Relaxed structures from a DFT study of O on Te's site at the perfect screw dislocation in CdTe (F-43m)

They can include metastable forms and reference structures, such as a clean host or a free molecule. Learned potentials proposed many of the starting structures, and made any amorphous part.

The defect in the dipole's cell (Cd288OTe287, charge +2), relaxed in r2SCAN:
576
Lattice="24.4714 -22.6404 2.3182 23.7863 22.6404 -2.3204 0 0 18.5481" pbc="T T T"
Te 14.251 10.824 -0.966
Cd 33.029 11.837 -1.004
Te 30.344 10.905 -0.81
Te 19.621 7.02 -0.671
Te 27.655 7.133 -0.684
Cd 16.928 11.746 -0.739
Cd 24.962 11.804 -0.652
Te 16.919 14.585 -0.677
Cd 22.281 7.999 -0.615
Te 22.296 10.833 -0.632
Cd 27.634 15.6 -0.596
Te 24.963 14.636 -0.523
Cd 19.592 15.532 -0.532
Te 19.543 18.364 -0.314
Te 27.59 18.428 -0.324
Cd 22.212 19.33 -0.262
Te 2.309 -0.462 0.123
Te 42.457 -0.524 0.13
Cd 36.766 0.154 0.07
Cd 45.141 0.443 0.134
Cd 4.963 0.52 0.226
Te 27.943 -4.204 0.428
Cd 14.464 -3.314 0.507
Te 10.317 -0.445 0.495
Te 4.897 3.342 0.529
Cd 30.599 -3.267 0.585
Cd 39.651 4.115 0.603
Te 36.988 3.033 0.769
Cd 7.56 4.291 0.772
Te 39.69 6.965 0.844
Te 33.346 -7.936 0.919
Te 7.554 7.126 0.859
Cd 34.375 8.013 1.074
Cd 10.238 8.015 1.173
Cd 35.978 -6.931 1.333
Cd 31.634 4.256 1.286
Te 34.361 10.844 1.283
Cd 12.906 11.774 1.329
Cd 11.916 -6.975 1.359
Cd 12.929 0.402 1.435
Te 12.94 3.237 1.352
Te 31.693 7.084 1.365
Te 9.244 -7.968 1.537
Te 35.918 -4.062 1.482
Te 15.604 7.006 1.455
Cd 28.985 11.844 1.524
Cd 15.62 4.166 1.619
Cd 18.271 7.964 1.63
Cd 26.293 8.056 1.641
Te 18.275 10.802 1.581
Te 11.935 -4.146 1.706
Te 28.987 3.368 1.748
Te 23.635 7.078 1.709
Te 26.314 10.886 1.66
Cd 20.943 11.763 1.682
Te 28.989 14.673 1.706
Te 20.975 3.26 1.816
Te 20.94 14.599 1.779
Cd 23.609 15.565 1.804
Cd 38.63 -3.33 1.909
Cd 6.47 -3.235 1.915
Te 18.359 -0.565 1.936
Cd 23.626 4.249 1.851
Te 23.565 18.395 2.037
Cd 26.232 19.366 2.015
Cd 21.006 0.431 2.084
Cd 29.001 0.574 2.137
Te 26.392 -0.473 2.191
Te 38.343 -0.522 2.378
Te 46.546 -0.491 2.406
Cd 41.052 0.423 2.448
Cd 0.952 0.486 2.446
Te 6.305 -0.447 2.525
Te 23.902 -4.254 2.612
Cd 18.529 -3.349 2.593
Cd 26.558 -3.283 2.713
Te 21.316 -19.374 2.779
Cd 23.992 -18.404 2.765
Te 15.875 -4.304 2.833
Cd 8.947 0.529 2.819
Te 23.979 -15.57 2.93
Te 21.278 -8.059 2.893
Cd 23.941 -7.089 2.867
Te 41.061 3.238 2.887
Cd 18.584 -14.702 3.008
Cd 26.651 -14.603 2.985
Te 26.658 -11.762 2.999
Cd 21.273 -10.897 2.982
Te 29.339 -7.956 3.013
Te 32.034 -4.132 2.986
Te 18.601 -11.863 3.105
Cd 29.329 -10.804 3.129
Cd 15.915 -7.125 3.098
Te 8.916 3.35 3.1
Cd 35.782 4.196 3.121
Cd 32.009 -6.992 3.216
Cd 38.39 7.996 3.182
Te 34.699 -11.777 3.386
Cd 13.247 -10.829 3.423
Te 35.713 7.025 3.359
Te 11.581 7.041 3.513
Te 13.245 -7.996 3.632
Te 37.37 -8.017 3.605
Te 33.026 3.43 3.635
Cd 11.587 4.197 3.637
Cd 33.029 11.837 3.627
Cd 30.332 8.067 3.693
Te 14.257 10.793 3.655
Cd 14.263 7.951 3.755
Te 30.347 10.896 3.814
Cd 7.884 -7.027 3.883
Cd 34.628 -3.214 3.901
Te 14.321 -0.661 3.887
Cd 16.929 11.728 3.893
Te 16.93 14.567 3.947
Cd 40.047 -7.122 3.956
Te 16.953 3.205 3.967
Te 19.614 7.026 3.962
Te 27.662 7.131 3.95
Cd 22.275 8.004 4.021
Te 22.287 10.839 4.005
Cd 24.954 11.81 3.984
Cd 27.626 15.606 4.042
Cd 19.611 4.187 4.113
Cd 27.626 4.31 4.076
Te 24.954 14.643 4.117
Cd 19.599 15.529 4.101
Te 40.034 -4.286 4.172
Te 7.827 -4.191 4.2
Cd 10.472 -3.182 4.156
Cd 16.958 0.358 4.206
Te 24.988 3.31 4.178
Cd 42.702 -3.327 4.339
Te 19.57 18.363 4.322
Te 27.58 18.433 4.317
Te 22.382 -0.505 4.431
Cd 32.713 0.816 4.414
Cd 22.237 19.335 4.376
Te 30.258 -0.46 4.519
Cd 25.025 0.487 4.479
Te 2.308 -0.46 4.741
Te 42.537 -0.507 4.688
Cd 45.211 0.461 4.735
Cd 37.125 0.364 4.828
Te 19.884 -4.295 4.926
Cd 22.535 -3.315 4.904
Cd 4.964 0.514 4.856
Te 25.348 -19.332 5.07
Cd 19.96 -18.442 5.111
Te 27.92 -4.214 5.071
Cd 14.464 -3.313 5.142
Te 10.313 -0.446 5.137
Cd 28.016 -18.368 5.166
Te 25.294 -8.011 5.2
Cd 19.93 -7.121 5.205
Cd 30.579 -3.27 5.208
Te 4.893 3.336 5.162
Cd 39.748 4.196 5.247
Te 19.949 -15.611 5.312
Te 27.998 -15.534 5.305
Cd 22.626 -14.649 5.251
Te 22.627 -11.812 5.299
Cd 25.298 -10.852 5.308
Cd 27.959 -7.061 5.306
Cd 17.267 -10.901 5.43
Te 17.265 -8.07 5.407
Te 37.08 3.184 5.404
Cd 7.558 4.275 5.408
Cd 30.671 -14.596 5.485
Te 30.668 -11.754 5.46
Te 34.626 -0.794 5.503
Te 39.719 7.029 5.483
Te 7.548 7.109 5.496
Te 33.357 -8 5.553
Te 14.585 -11.814 5.71
Cd 33.348 -10.851 5.689
Cd 34.39 8.031 5.704
Cd 10.233 7.983 5.812
Te 34.368 10.861 5.918
Cd 36.066 -7.231 5.976
Cd 11.916 -6.976 5.992
Te 12.938 3.236 5.992
Cd 31.603 4.378 5.961
Te 31.683 7.178 6.021
Cd 12.93 11.652 5.992
Te 36.115 -4.396 6.092
Cd 12.927 0.4 6.074
Te 15.596 7.01 6.105
Cd 28.986 11.843 6.147
Te 9.244 -7.968 6.172
Te 18.269 10.798 6.224
Te 11.936 -4.146 6.341
Cd 15.618 4.168 6.261
Te 23.636 7.079 6.342
Cd 18.268 7.959 6.271
Cd 26.294 8.059 6.272
Te 26.314 10.888 6.293
Cd 20.937 11.765 6.324
Te 28.988 14.674 6.337
Te 28.993 3.372 6.402
Te 20.931 14.602 6.424
Cd 23.601 15.57 6.447
Cd 38.738 -3.387 6.533
Te 20.975 3.263 6.45
Cd 23.627 4.249 6.484
Cd 6.463 -3.234 6.554
Te 18.359 -0.561 6.572
Cd 21.007 0.433 6.717
Te 23.559 18.4 6.691
Cd 26.228 19.37 6.662
Cd 28.929 0.57 6.798
Te 26.335 -0.473 6.855
Te 38.685 -0.56 7.013
Te 46.581 -0.483 7.026
Cd 0.984 0.491 7.078
Cd 41.334 0.455 7.079
Te 23.886 -4.255 7.249
Cd 18.532 -3.346 7.23
Te 6.293 -0.445 7.166
Cd 26.536 -3.283 7.348
Te 21.333 -19.361 7.407
Cd 24.006 -18.396 7.399
Te 21.274 -8.05 7.529
Cd 23.936 -7.089 7.504
Te 15.878 -4.299 7.469
Cd 8.938 0.527 7.458
Te 41.127 3.26 7.527
Te 23.983 -15.564 7.564
Cd 18.615 -14.668 7.645
Cd 26.655 -14.605 7.621
Te 26.652 -11.765 7.634
Cd 21.283 -10.885 7.619
Te 29.33 -7.971 7.643
Te 32.033 -4.177 7.602
Te 18.609 -11.835 7.742
Cd 15.92 -7.119 7.732
Te 8.912 3.348 7.741
Cd 29.325 -10.819 7.763
Cd 32.008 -7.045 7.833
Cd 35.819 4.232 7.756
Cd 38.402 8.02 7.823
Te 34.698 -11.814 8.027
Te 35.72 7.054 8.001
Cd 13.255 -10.818 8.055
Te 11.577 7.038 8.161
Te 37.424 -8.153 8.298
Te 13.25 -7.986 8.267
Te 33.052 3.478 8.264
Cd 11.582 4.194 8.278
Cd 33.033 11.848 8.261
Cd 34.714 -3.611 8.393
Cd 14.26 7.941 8.418
Cd 30.306 8.113 8.353
Te 14.252 10.782 8.36
Cd 7.883 -7.025 8.517
Te 14.325 -0.657 8.527
Te 30.342 10.932 8.458
Cd 16.93 11.709 8.545
Cd 40.079 -7.181 8.601
Te 16.955 3.206 8.607
Te 19.616 7.025 8.602
Te 27.653 7.137 8.591
Te 22.289 10.838 8.641
Cd 24.957 11.809 8.621
Te 16.929 14.548 8.619
Cd 27.619 4.318 8.716
Cd 22.279 8.001 8.658
Cd 27.629 15.6 8.679
Te 40.093 -4.344 8.816
Te 7.825 -4.189 8.836
Cd 10.472 -3.182 8.791
Cd 16.964 0.36 8.847
Cd 32.69 0.813 8.757
Te 24.982 3.317 8.82
Cd 19.614 4.186 8.753
Te 24.955 14.641 8.753
Cd 19.595 15.522 8.757
Cd 42.747 -3.345 8.988
Te 19.56 18.355 9
Te 27.581 18.429 8.957
Cd 22.224 19.338 9.032
Te 22.361 -0.506 9.079
Cd 24.991 0.499 9.145
Te 30.307 -0.487 9.153
Te 2.297 -0.456 9.397
Te 42.668 -0.522 9.36
Cd 37.569 0.507 9.364
Cd 45.32 0.473 9.389
Te 34.917 -0.747 9.518
Cd 4.955 0.518 9.502
Te 19.884 -4.29 9.566
Cd 22.537 -3.315 9.551
Te 25.358 -19.328 9.706
Te 27.923 -4.212 9.693
Cd 20.016 -18.413 9.755
Cd 28.024 -18.367 9.803
Te 25.293 -8.005 9.835
Cd 19.934 -7.116 9.846
Cd 14.468 -3.309 9.78
Cd 30.597 -3.324 9.849
Te 10.311 -0.446 9.774
Te 4.893 3.342 9.805
Te 19.973 -15.586 9.949
Te 27.999 -15.534 9.942
Cd 22.649 -14.633 9.89
Te 22.635 -11.799 9.937
Cd 25.306 -10.845 9.946
Cd 27.959 -7.061 9.937
Cd 39.81 4.235 9.881
Te 17.267 -8.059 10.046
Te 37.128 3.231 10.039
Cd 7.558 4.285 10.049
Cd 30.672 -14.603 10.122
Te 30.662 -11.763 10.096
Cd 17.274 -10.889 10.071
Te 7.549 7.12 10.14
Te 39.739 7.057 10.12
Te 33.344 -8.026 10.187
Te 14.588 -11.793 10.35
Cd 33.345 -10.875 10.321
Cd 34.384 8.048 10.342
Cd 10.234 8.003 10.455
Cd 36.064 -7.338 10.618
Cd 11.921 -6.971 10.629
Te 12.937 3.235 10.633
Cd 31.601 4.394 10.618
Te 34.366 10.873 10.557
Te 36.14 -4.496 10.68
Cd 12.924 0.4 10.712
Te 31.678 7.189 10.654
Cd 12.906 11.721 10.671
Te 9.247 -7.959 10.807
Te 15.6 7.004 10.759
Cd 28.988 11.844 10.805
Cd 15.618 4.163 10.903
Cd 18.271 7.956 10.912
Cd 26.295 8.059 10.919
Te 18.274 10.795 10.876
Te 26.316 10.887 10.931
Te 11.939 -4.141 10.977
Te 29 3.358 11.029
Te 23.637 7.079 10.982
Cd 20.942 11.76 10.963
Te 28.992 14.674 10.978
Cd 38.758 -3.45 11.137
Te 20.977 3.263 11.091
Cd 23.628 4.25 11.132
Te 20.936 14.595 11.071
Cd 23.605 15.567 11.086
Cd 6.462 -3.233 11.193
Te 18.365 -0.559 11.216
Te 23.557 18.395 11.338
Cd 26.226 19.368 11.302
Cd 21.013 0.434 11.379
Cd 28.948 0.558 11.446
Te 26.354 -0.478 11.487
Te 38.824 -0.612 11.606
Te 46.569 -0.485 11.73
Cd 0.973 0.492 11.743
Cd 41.454 0.468 11.724
Te 6.293 -0.444 11.806
Te 23.905 -4.248 11.889
Cd 18.533 -3.343 11.871
Cd 24.031 -18.385 12.042
Cd 26.564 -3.291 11.992
Te 21.363 -19.353 12.054
Cd 23.948 -7.081 12.146
Te 15.88 -4.296 12.109
Cd 8.938 0.532 12.096
Te 23.994 -15.555 12.206
Te 21.284 -8.04 12.169
Te 31.975 -4.223 12.239
Te 41.137 3.259 12.169
Cd 18.639 -14.648 12.282
Cd 26.665 -14.602 12.262
Te 26.651 -11.764 12.274
Cd 21.295 -10.874 12.259
Te 29.307 -7.982 12.279
Te 34.86 -0.697 12.34
Te 18.619 -11.818 12.381
Cd 29.323 -10.826 12.401
Cd 15.922 -7.116 12.373
Te 8.914 3.353 12.38
Cd 35.798 4.24 12.406
Cd 31.984 -7.08 12.468
Cd 38.401 8.02 12.463
Te 35.715 7.057 12.631
Te 34.691 -11.791 12.678
Cd 13.256 -10.81 12.697
Te 11.579 7.049 12.799
Te 13.251 -7.979 12.907
Cd 34.666 -3.579 12.875
Te 33.029 3.485 12.916
Cd 11.584 4.203 12.915
Cd 33.03 11.842 12.907
Te 37.366 -8.073 13.023
Cd 32.555 0.788 13.018
Cd 30.326 8.076 13.024
Te 14.25 10.807 13.005
Cd 14.258 7.963 13.059
Te 30.347 10.904 13.104
Cd 7.887 -7.025 13.155
Te 14.32 -0.661 13.164
Te 16.955 3.2 13.245
Te 19.618 7.023 13.241
Te 27.661 7.125 13.23
Cd 16.932 11.725 13.19
Cd 40.056 -7.189 13.255
Cd 22.278 8.001 13.296
Te 22.294 10.835 13.279
Cd 24.96 11.808 13.259
Te 16.918 14.563 13.272
Cd 27.634 15.602 13.317
Cd 10.476 -3.18 13.427
Cd 19.612 4.186 13.39
Cd 27.631 4.304 13.352
Te 24.962 14.639 13.389
Cd 19.589 15.523 13.394
Te 40.037 -4.349 13.481
Te 7.83 -4.189 13.471
Cd 16.957 0.355 13.484
Te 24.993 3.307 13.457
Cd 42.692 -3.339 13.642
Te 19.534 18.354 13.64
Te 27.589 18.429 13.591
Te 22.404 -0.499 13.723
Cd 22.201 19.328 13.67
Te 30.294 -0.51 13.815
Cd 25.053 0.488 13.814
Cd 37.481 0.478 13.821
Te 2.303 -0.459 14.047
Te 42.561 -0.529 14.103
Cd 4.959 0.521 14.143
Cd 45.229 0.456 14.077
Te 19.893 -4.288 14.203
Cd 22.545 -3.31 14.187
Te 27.946 -4.205 14.341
Te 25.362 -19.323 14.355
Cd 20.028 -18.406 14.396
Cd 28.028 -18.356 14.448
Cd 14.466 -3.312 14.419
Te 10.312 -0.444 14.408
Te 4.899 3.346 14.445
Cd 22.656 -14.627 14.533
Te 25.304 -7.999 14.477
Cd 19.938 -7.114 14.486
Cd 39.744 4.189 14.512
Te 19.98 -15.582 14.589
Te 28.009 -15.521 14.586
Te 22.642 -11.794 14.578
Cd 25.313 -10.838 14.591
Cd 27.97 -7.05 14.589
Cd 30.636 -3.341 14.554
Te 30.678 -11.732 14.738
Cd 17.275 -10.889 14.712
Te 17.27 -8.059 14.686
Te 37.057 3.168 14.664
Cd 7.561 4.297 14.686
Cd 30.68 -14.574 14.764
Te 33.339 -7.953 14.836
Te 39.719 7.02 14.751
Te 7.557 7.133 14.776
Te 14.588 -11.794 14.988
Cd 33.355 -10.81 14.97
Cd 34.377 8.026 14.99
Cd 10.24 8.027 15.089
Te 34.363 10.854 15.197
Cd 11.919 -6.974 15.27
Cd 35.986 -6.997 15.27
Cd 12.925 0.403 15.349
Te 12.939 3.238 15.267
Cd 31.621 4.303 15.321
Te 31.692 7.117 15.317
Cd 12.891 11.826 15.275
Te 9.245 -7.964 15.446
Te 35.92 -4.119 15.36
Te 15.605 7.004 15.387
Cd 28.988 11.841 15.438
Cd 15.619 4.163 15.539
Cd 18.274 7.958 15.55
Te 18.281 10.796 15.51
Te 11.937 -4.144 15.615
Te 23.637 7.077 15.616
Cd 26.294 8.056 15.551
Te 26.317 10.884 15.567
Cd 20.948 11.76 15.599
Te 28.993 14.67 15.615
Cd 38.651 -3.369 15.74
Te 20.975 3.26 15.724
Te 28.992 3.349 15.679
Te 20.942 14.594 15.701
Cd 23.61 15.562 15.72
Cd 6.47 -3.232 15.828
Te 18.361 -0.566 15.847
Cd 23.626 4.249 15.759
Cd 26.231 19.366 15.932
Cd 21.006 0.431 15.997
Te 23.565 18.39 15.96
Te 26.445 -0.459 16.15
Cd 29.078 0.562 16.179
Te 38.381 -0.579 16.276
Te 46.55 -0.496 16.376
Te 6.302 -0.444 16.441
Cd 41.077 0.404 16.391
Cd 0.954 0.487 16.38
Te 23.911 -4.245 16.525
Cd 18.533 -3.35 16.507
Cd 26.566 -3.277 16.629
Te 21.344 -19.361 16.704
Cd 24.016 -18.387 16.684
Te 15.878 -4.302 16.746
Cd 8.944 0.535 16.731
Te 23.996 -15.554 16.847
Te 21.285 -8.046 16.808
Cd 23.948 -7.08 16.784
Te 41.059 3.224 16.808
Cd 18.619 -14.67 16.919
Cd 26.668 -14.584 16.901
Te 26.677 -11.742 16.913
Cd 21.286 -10.881 16.898
Te 29.371 -7.917 16.919
Te 32.127 -4.043 16.91
Te 18.612 -11.837 17.019
Cd 29.347 -10.769 17.04
Cd 15.918 -7.122 17.012
Te 8.917 3.356 17.014
Cd 32.039 -6.917 17.122
Cd 35.737 4.202 17.105
Cd 38.398 7.992 17.103
Te 34.698 -11.763 17.309
Cd 13.251 -10.822 17.338
Te 35.714 7.022 17.27
Te 11.582 7.054 17.428
Te 13.248 -7.99 17.546
Te 33.063 3.22 17.543
Cd 11.586 4.208 17.549
Te 37.331 -7.957 17.598
Cd 30.323 8.081 17.646
Cd 34.732 -2.834 17.678
Cd 14.258 7.979 17.673
Cd 7.887 -7.027 17.794
Te 14.322 -0.663 17.797
Cd 40.031 -7.105 17.883
Te 16.958 3.198 17.879
Cd 19.615 4.183 18.026
Cd 27.611 4.314 17.985
Te 39.949 -4.27 18.104
Te 7.831 -4.191 18.108
Cd 10.476 -3.181 18.064
O 34.865 -0.721 18.101
Cd 16.96 0.352 18.118
Cd 33.151 0.456 18.062
Te 24.977 3.309 18.089
Cd 42.629 -3.341 18.268
Te 22.379 -0.508 18.345
Cd 25.017 0.486 18.406
Te 30.527 -0.432 18.483
Te 19.888 -4.295 18.84
Cd 22.541 -3.317 18.821
Te 25.356 -19.328 18.991
Cd 19.959 -18.445 19.03
Cd 28.022 -18.358 19.082
Te 25.308 -8.002 19.112
Cd 19.931 -7.121 19.122
Te 19.952 -15.613 19.226
Te 28.008 -15.522 19.221
Cd 22.628 -14.647 19.167
Te 22.634 -11.809 19.213
Cd 25.305 -10.844 19.222
Cd 27.977 -7.052 19.218
Cd 17.266 -10.903 19.349
Te 17.265 -8.072 19.322
Cd 30.679 -14.57 19.398
Te 30.681 -11.725 19.372
Te 14.583 -11.818 19.625
Cd 33.357 -10.795 19.601
